Relaxed structures from a DFT study of CF2 adsorbed on a free monolayer of h-BN

They can include metastable forms and reference structures, such as a clean host or a free molecule. Learned potentials proposed many of the starting structures, and made any amorphous part.

A slab (25 B, 1 C, 2 F and 25 N atoms), relaxed in r2SCAN+rVV10 with the first atom held:
53
Lattice="12.5026 0 0 -6.2513 10.8276 0 0 0 17" pbc="T T F"
B 0 1.444 5.028
N 1.25 0.722 5.033
N 3.751 0.722 5.05
N 11.252 0.722 5.037
B 2.501 1.443 5.038
B 10.002 1.444 5.047
N 0 2.888 5.032
N 2.501 2.888 5.033
N 5.001 2.888 5.045
N 10.002 2.888 5.048
B -1.251 3.61 5.044
B 1.25 3.609 5.036
B 3.751 3.606 5.038
B 6.252 3.611 5.049
N 1.25 5.054 5.043
N 3.75 5.053 5.047
N 6.252 5.053 5.036
B 2.498 5.777 5.038
B 5.005 5.776 5.049
N 2.5 7.219 5.046
B -5.001 10.106 5.046
B 5.001 10.106 5.048
N 6.251 0.722 5.06
N 8.752 0.722 5.056
B 5.001 1.444 5.053
B 7.502 1.445 5.058
N 7.501 2.888 5.055
B 8.752 3.61 5.053
N -1.25 5.053 5.053
N 8.752 5.053 5.054
B -2.501 5.775 5.057
B -0.001 5.776 5.051
B 7.502 5.775 5.051
N -2.501 7.219 5.061
N 0 7.219 5.057
N 5.001 7.218 5.055
N 7.502 7.219 5.056
B -3.751 7.941 5.059
B -1.251 7.941 5.061
B 1.25 7.941 5.055
B 3.752 7.94 5.053
B 6.252 7.94 5.056
N -3.751 9.384 5.055
N -1.25 9.384 5.061
N 1.25 9.384 5.061
N 3.751 9.384 5.055
N 6.251 9.384 5.05
B -2.501 10.106 5.056
B 0 10.107 5.062
B 2.501 10.106 5.057
C 4.061 5.119 7.939
F 3.159 4.184 8.099
F 3.395 6.238 8.065

A slab (25 B, 1 C, 2 F and 25 N atoms), relaxed in r2SCAN+rVV10 with the first atom held:
53
Lattice="12.5026 0 0 -6.2513 10.8276 0 0 0 17" pbc="T T F"
B 0 1.444 5.028
N 1.25 0.723 5.024
N 3.75 0.722 5.021
N 6.251 0.723 5.027
N 8.752 0.723 5.031
N 11.252 0.723 5.032
B 2.5 1.444 5.016
B 5 1.445 5.024
B 7.501 1.444 5.029
B 10.002 1.444 5.031
N 0 2.888 5.022
N 2.5 2.887 5.001
N 5 2.888 5.021
N 7.501 2.888 5.028
N 10.002 2.888 5.027
B -1.25 3.609 5.02
B 1.251 3.606 5.015
B 3.749 3.609 5.014
B 6.25 3.61 5.025
B 8.751 3.61 5.027
N -1.251 5.054 5.009
N 1.249 5.054 5.014
N 3.75 5.054 5.013
N 6.251 5.054 5.024
N 8.751 5.054 5.024
B -2.502 5.776 5.018
B -0.003 5.777 5.005
B 2.503 5.777 5.008
B 5.001 5.775 5.021
B 7.501 5.776 5.025
N -2.501 7.219 5.02
N -0.001 7.219 5.015
N 2.5 7.219 5.013
N 5.001 7.219 5.023
N 7.501 7.219 5.026
B -3.752 7.941 5.024
B -1.252 7.942 5.02
B 1.25 7.941 5.018
B 3.751 7.941 5.022
B 6.251 7.941 5.027
N -3.751 9.385 5.025
N -1.251 9.385 5.024
N 1.25 9.384 5.026
N 3.75 9.385 5.028
N 6.251 9.385 5.029
B -5.002 10.107 5.027
B -2.501 10.107 5.024
B -0.001 10.107 5.026
B 2.5 10.107 5.029
B 5.001 10.107 5.03
C 1.321 4.738 7.913
F 0.02 4.811 8.034
F 1.733 5.97 8.074

A slab (25 B, 1 C, 2 F and 25 N atoms), relaxed in r2SCAN+rVV10 with the first atom held:
53
Lattice="12.5026 0 0 -6.2513 10.8276 0 0 0 17" pbc="T T F"
B 0 1.444 5.028
N 1.251 0.722 5.029
N 3.752 0.722 5.044
N 6.252 0.722 5.05
N 8.753 0.723 5.041
N 11.253 0.723 5.014
B 2.502 1.444 5.04
B 5.002 1.444 5.048
B 7.503 1.444 5.046
B 10.003 1.444 5.032
N 0.001 2.888 5.037
N 2.501 2.888 5.043
N 5.002 2.888 5.047
N 7.503 2.888 5.046
N 10.003 2.888 5.038
B -1.249 3.609 5.041
B 1.251 3.609 5.043
B 3.752 3.609 5.046
B 6.252 3.609 5.046
B 8.753 3.609 5.044
N -1.249 5.054 5.047
N 1.251 5.053 5.048
N 3.752 5.053 5.045
N 6.252 5.053 5.042
N 8.753 5.053 5.046
B -2.499 5.775 5.048
B 0.001 5.775 5.05
B 2.501 5.775 5.047
B 5.002 5.774 5.039
B 7.503 5.774 5.042
N -2.5 7.219 5.048
N 2.502 7.219 5.047
N 5.002 7.219 5.028
N 7.502 7.219 5.036
B -3.749 7.941 5.04
B 3.752 7.941 5.039
B 6.252 7.938 5.024
N -3.75 9.385 5.034
N -1.249 9.385 5.05
N 3.752 9.385 5.038
N 6.253 9.383 5.031
B -4.998 10.108 5.027
B -2.499 10.107 5.043
B 2.501 10.107 5.044
B 5 10.11 5.03
N 0.001 7.219 5.053
B -1.249 7.941 5.051
B 1.251 7.941 5.051
N 1.251 9.385 5.05
B 0.001 10.107 5.051
C 5.998 9.594 7.929
F 5.375 8.449 8.044
F -5.241 9.295 8.095

A slab (25 B, 1 C, 2 F and 25 N atoms), relaxed in r2SCAN+rVV10 with the first atom held:
53
Lattice="12.5026 0 0 -6.2513 10.8276 0 0 0 17" pbc="T T F"
B 0 1.444 5.028
N 1.251 0.723 5.046
N 3.752 0.722 5.039
N 6.252 0.722 5.037
N 8.753 0.722 5.046
N 11.252 0.726 5.049
B 2.5 1.444 5.023
B 5.002 1.444 5.032
B 7.503 1.442 5.037
B 10.004 1.442 5.029
N 0.001 2.889 4.992
N 2.501 2.888 4.997
N 5.002 2.888 5.035
N 7.503 2.887 5.042
N 10.003 2.887 5.005
B -1.249 3.608 4.994
B 1.251 3.61 4.987
B 3.751 3.611 5.016
B 8.754 3.603 5.029
N -1.25 5.053 4.996
N 1.25 5.053 4.982
N 3.751 5.053 5.032
B -2.496 5.773 5.039
B 0.002 5.776 4.989
B 2.501 5.776 5.013
N 0.002 7.219 4.998
N 2.498 7.218 5.035
B -1.243 7.943 5.027
B 1.253 7.941 5.02
N -1.249 9.384 5.042
N 1.251 9.384 5.042
B 0.003 10.106 5.035
B 6.251 3.609 5.071
N 8.755 5.049 5.059
B 4.994 5.784 5.141
N -2.495 7.219 5.06
B 3.751 7.936 5.143
B -2.5 10.107 5.075
B 2.505 10.104 5.078
N 6.254 5.052 5.15
B 7.508 5.754 5.173
N 4.98 7.209 5.248
B -3.729 7.946 5.176
N -3.748 9.383 5.157
N 3.75 9.385 5.155
B -5.012 10.109 5.151
B 5.006 10.109 5.151
N 7.533 7.201 5.339
N 6.249 9.407 5.256
B 6.216 7.96 5.589
C 6.699 7.678 7.163
F 6.534 6.553 7.801
F 7.588 8.381 7.805

A slab (25 B and 25 N atoms), relaxed in r2SCAN+rVV10 with the first atom held:
50
Lattice="12.5026 0 0 -6.2513 10.8276 0 0 0 17" pbc="T T F"
B 0 1.444 5.028
N 1.25 0.722 5.034
N 11.252 0.722 5.031
B 2.501 1.444 5.047
B 10.002 1.444 5.042
N 0 2.888 5.035
N 10.002 2.888 5.046
B -1.25 3.609 5.045
B 1.25 3.609 5.048
N 6.251 9.384 5.045
B -5.001 10.106 5.043
B 5.001 10.106 5.042
N 3.751 0.722 5.056
N 6.251 0.722 5.062
N 8.752 0.722 5.052
B 5.001 1.444 5.061
B 7.502 1.444 5.058
N 2.501 2.888 5.052
N 5.001 2.888 5.063
N 7.502 2.888 5.06
B 3.751 3.609 5.061
B 6.252 3.609 5.063
B 8.752 3.609 5.056
N -1.25 5.053 5.056
N 1.25 5.053 5.058
N 3.751 5.053 5.064
N 6.251 5.053 5.065
N 8.752 5.053 5.061
B -2.5 5.775 5.061
B 0 5.775 5.06
B 2.501 5.775 5.063
B 5.001 5.775 5.064
B 7.502 5.775 5.063
N -2.5 7.219 5.063
N 0 7.219 5.065
N 2.501 7.219 5.064
N 5.001 7.219 5.061
N 7.502 7.219 5.06
B -3.751 7.94 5.059
B -1.25 7.94 5.064
B 1.25 7.94 5.064
B 3.751 7.94 5.059
B 6.251 7.94 5.056
N -3.751 9.384 5.054
N -1.25 9.384 5.063
N 1.25 9.384 5.062
N 3.751 9.384 5.052
B -2.5 10.106 5.057
B 0 10.106 5.062
B 2.501 10.106 5.055
